Relaxed surfaces of Li2PaBr6 (Pnnm)

Miller indices refer to the conventional cell with roughly a = 6.5 Å, b = 6.7 Å, c = 11.9 Å. A slab's termination, or an adsorbate's site, needn't be the most stable one. Unless it was free, the lattice is the bulk crystal's, which may come from another functional.

A (011) slab (24 Br, 8 Li and 4 Pa atoms, net moment 4 μB), relaxed in r2SCAN+rVV10:
36
Lattice="6.3286 0 0 0 13.7713 0 0 0 25.3205" pbc="T T F"
Br 4.686 2.023 7.696
Br 1.239 4.701 7.665
Br 4.807 8.908 7.696
Br 1.926 11.587 7.665
Li 6.161 6.829 8.326
Li 3.332 13.714 8.326
Pa 6.264 3.26 9.651
Pa 3.229 10.145 9.651
Br 1.555 0.972 9.823
Br 4.559 5.491 9.765
Br 1.609 7.858 9.823
Br 4.934 12.377 9.765
Br 4.767 1.981 11.666
Br 1.583 4.378 11.673
Br 4.726 8.867 11.666
Br 1.581 11.263 11.673
Li 3.145 6.64 11.81
Li 0.019 13.526 11.81
Li 3.184 3.15 13.51
Li 6.309 10.035 13.51
Br 4.746 5.412 13.648
Br 4.747 12.298 13.648
Br 1.603 0.923 13.655
Br 1.561 7.809 13.655
Br 4.719 1.932 15.498
Br 4.774 8.818 15.498
Br 1.77 4.299 15.556
Br 1.395 11.185 15.556
Pa 0.064 6.53 15.67
Pa 3.1 13.416 15.67
Li 0.168 2.961 16.994
Li 2.996 9.847 16.994
Br 1.522 0.881 17.624
Br 1.643 7.767 17.624
Br 5.09 5.089 17.655
Br 4.403 11.974 17.655

A (011) slab with CO added as an adsorbate (24 Br, 1 C, 8 Li, 1 O and 4 Pa atoms, net moment 4 μB), relaxed in r2SCAN+rVV10 with the first 18 atoms held:
38
Lattice="6.3286 0 0 0 13.7713 0 0 0 25.3205" pbc="T T F"
Br 4.686 2.023 6.446
Br 1.239 4.701 6.415
Br 4.807 8.908 6.446
Br 1.926 11.587 6.415
Li 6.161 6.829 7.076
Li 3.332 13.714 7.076
Pa 6.264 3.26 8.401
Pa 3.229 10.145 8.401
Br 4.559 5.491 8.515
Br 4.934 12.377 8.515
Br 1.555 0.972 8.573
Br 1.609 7.858 8.573
Br 4.767 1.981 10.416
Br 1.583 4.378 10.423
Br 4.726 8.867 10.416
Br 1.581 11.263 10.423
Li 3.145 6.64 10.56
Li 0.019 13.526 10.56
Li 3.168 3.13 12.254
Li 0.015 10.039 12.304
Br 1.609 0.908 12.397
Br 4.719 5.405 12.377
Br 1.555 7.805 12.405
Br 4.796 12.29 12.418
Br 4.719 1.951 14.214
Br 4.756 8.823 14.24
Br 1.748 4.295 14.302
Pa 0.035 6.52 14.393
Br 1.506 11.123 14.411
Pa 3.119 13.421 14.414
Li 0.152 2.959 15.74
Li 3.18 9.833 15.984
Br 1.538 0.898 16.366
Br 5.042 5.095 16.387
Br 1.557 7.747 16.381
Br 4.559 12.157 16.41
C 4.321 9.075 17.795
O 4.935 8.7 18.658

A (011) slab with CO added as an adsorbate (24 Br, 1 C, 8 Li, 1 O and 4 Pa atoms, net moment 4 μB), relaxed in r2SCAN+rVV10 with the first 18 atoms held:
38
Lattice="6.3286 0 0 0 13.7713 0 0 0 25.3205" pbc="T T F"
Br 4.686 2.023 6.446
Br 1.239 4.701 6.415
Br 4.807 8.908 6.446
Br 1.926 11.587 6.415
Li 6.161 6.829 7.076
Li 3.332 13.714 7.076
Pa 6.264 3.26 8.401
Pa 3.229 10.145 8.401
Br 4.559 5.491 8.515
Br 4.934 12.377 8.515
Br 1.555 0.972 8.573
Br 1.609 7.858 8.573
Br 4.767 1.981 10.416
Br 1.583 4.378 10.423
Br 4.726 8.867 10.416
Br 1.581 11.263 10.423
Li 3.145 6.64 10.56
Li 0.019 13.526 10.56
Li 0.089 9.95 12.195
Li 3.183 3.163 12.27
Br 1.601 0.921 12.409
Br 4.762 12.297 12.365
Br 4.732 5.435 12.521
Br 1.525 7.713 12.477
Br 4.818 8.905 14.051
Br 4.724 1.914 14.215
Br 1.74 4.318 14.268
Br 1.407 11.172 14.278
Pa 3.129 13.396 14.387
Pa 0.009 6.54 14.59
Li 0.289 2.824 15.644
Li 3.075 9.874 15.6
Br 2.006 7.629 16.281
Br 1.571 0.801 16.395
Br 4.448 11.938 16.363
Br 5.228 4.783 16.518
C 5.37 7.721 16.756
O 5.074 8.252 17.708

A (011) slab with CO added as an adsorbate (24 Br, 1 C, 8 Li, 1 O and 4 Pa atoms, net moment 4 μB), relaxed in r2SCAN+rVV10 with the first 18 atoms held:
38
Lattice="6.3286 0 0 0 13.7713 0 0 0 25.3205" pbc="T T F"
Br 4.686 2.023 6.446
Br 1.239 4.701 6.415
Br 4.807 8.908 6.446
Br 1.926 11.587 6.415
Li 6.161 6.829 7.076
Li 3.332 13.714 7.076
Pa 6.264 3.26 8.401
Pa 3.229 10.145 8.401
Br 4.559 5.491 8.515
Br 4.934 12.377 8.515
Br 1.555 0.972 8.573
Br 1.609 7.858 8.573
Br 4.767 1.981 10.416
Br 1.583 4.378 10.423
Br 4.726 8.867 10.416
Br 1.581 11.263 10.423
Li 3.145 6.64 10.56
Li 0.019 13.526 10.56
Li 3.257 3.172 12.244
Li 6.255 10.015 12.304
Br 1.622 0.897 12.386
Br 4.773 12.343 12.387
Br 4.653 5.482 12.553
Br 1.474 7.738 12.584
Br 1.389 4.123 13.915
Br 4.687 8.855 14.19
Br 1.416 11.233 14.218
Br 4.613 2.048 14.376
Pa 3.122 13.433 14.413
Pa 0.009 6.541 14.665
C 2.414 6.319 15.368
O 3.52 6.264 15.628
Li 0.31 2.806 15.747
Li 2.965 9.949 15.741
Br 1.498 0.742 16.424
Br 4.438 11.981 16.386
Br 1.043 8.426 16.593
Br 6.031 4.927 16.967
